Relaxed surfaces of HfNF (Pmmn)

Miller indices refer to the conventional cell with roughly a = 4.1 Å, b = 3.3 Å, c = 5.8 Å. A slab's termination, or an adsorbate's site, needn't be the most stable one. Unless it was free, the lattice is the bulk crystal's, which may come from another functional.

A (001) slab (6 F, 6 Hf and 6 N atoms), relaxed in r2SCAN+rVV10:
18
Lattice="3.3298 0 0 0 4.0931 0 0 0 30.9965" pbc="T T F"
F 0.832 1.023 7.497
Hf 2.497 1.023 8.88
N 2.497 3.07 9.37
N 0.832 1.023 10.216
Hf 0.832 3.07 10.712
F 2.497 3.07 12.112
F 0.832 1.023 13.173
Hf 2.497 1.023 14.578
N 2.497 3.07 15.094
N 0.832 1.023 15.903
Hf 0.832 3.07 16.419
F 2.497 3.07 17.824
F 0.832 1.023 18.885
Hf 2.497 1.023 20.284
N 2.497 3.07 20.781
N 0.832 1.023 21.627
Hf 0.832 3.07 22.116
F 2.497 3.07 23.5

A (001) slab (8 F, 8 Hf and 8 N atoms), relaxed in r2SCAN+rVV10 with the first 10 atoms held:
24
Lattice="3.3298 0 0 0 4.0931 0 0 0 36.6674" pbc="T T F"
Hf 2.497 1.023 14.576
N 2.497 3.07 15.099
N 0.832 1.023 15.897
Hf 0.832 3.07 16.421
F 2.497 3.07 17.826
F 0.832 1.023 18.842
Hf 2.497 1.023 20.246
N 2.497 3.07 20.77
N 0.832 1.023 21.568
Hf 0.832 3.07 22.092
F 0.832 1.023 7.498
Hf 2.497 1.023 8.881
N 2.497 3.07 9.371
N 0.832 1.023 10.217
Hf 0.832 3.07 10.713
F 2.497 3.07 12.113
F 0.832 1.023 13.169
F 2.497 3.07 23.499
F 0.832 1.023 24.554
Hf 2.497 1.023 25.954
N 2.497 3.07 26.451
N 0.832 1.023 27.296
Hf 0.832 3.07 27.786
F 2.497 3.07 29.169
